AgAl4Si (R-3m)

This crystal was derived from PtAl4Si (R-3m; itself a constructed crystal) by replacing Pt by Ag.

Structure relaxed by r2SCAN in our DFT code. Relaxed separately: PBEsol (our DFT code).

Computing times, on virtual CPUs of a shared AMD EPYC server
Method | k-points | One run
r2SCAN (our DFT code) | 10×10×10 | 52 s on 1 CPU
PBEsol (our DFT code) | 10×10×10 | 39 s on 1 CPU
rMS-RPBEl (VASP) | 10×10×10 | not given
SCAN (GPAW) | 10×10×10 | not given
HSE06 (our DFT code) | 8×8×8 | 40 s on 4 CPUs
HSE03 (our DFT code) | 8×8×8 | 39 s on 4 CPUs
One run is the wall time to compute the 6-atom cell from scratch, at fixed geometry with those k-points, plus any analysis of its bands, orbitals and charges, which differs between methods.

The plasma energy is the unscreened one, from the bands' slopes on the Fermi surface, which was sampled on a fine grid of its own, and not on the k-mesh. It is not the plasmon's energy, which is shifted by transitions between bands. Among metals that have been measured, Drude fits to optical data mostly come within 10% of such values for simple and noble metals. They are up to about 40% lower for transition metals and their compounds, and lower still for strongly correlated ones. The mean over directions is a root mean square, and can be far from the value in any one direction: here the values in the basal plane and along c differ by a factor of up to 2.0. The resistivity is only the part that phonons cause in a perfect, ordered crystal, by the Boltzmann equation with harmonic phonons and no thermal expansion. In tests, half of 74 compounds measured 1.1 to 2 times r2SCAN's value, or 1.2 to 2.1 times PBEsol's, in part from their defects. A quarter measured more, carbides often several times as much, and a few about a third less than was computed. The mean over directions is the inverse of the mean conductivity, and is near a polycrystal's value.

{"space_group": "R-3m (No. 166, hexagonal axes)", "abc_angstrom": [4.35, 4.35, 19.957], "angles": [90, 90, 120], "sites": [["Al", "6c", 0, 0, 0.1281], ["Al", "6c", 0, 0, 0.3712], ["Si", "3b", 0, 0, 0.5], ["Ag", "3a", 0, 0, 0]]}

Formation energy (eV/atom): r2SCAN gives 0.059, PBEsol gives 0.023
Volume per atom (Å³): r2SCAN gives 18.17, PBEsol gives 18.10
Resistivity from phonons at 300 K (mean over directions), in μΩ cm: r2SCAN gives 17.7, PBEsol gives 16.0
Drude plasma energy (mean over directions), in eV: r2SCAN gives 6.08, PBEsol gives 6.01

It has no band gap in r2SCAN. It has none in HSE06 or HSE03 either.

At 0 K, r2SCAN finds no imaginary vibration in a supercell of 384 atoms. In r2SCAN it is unstable against its elements.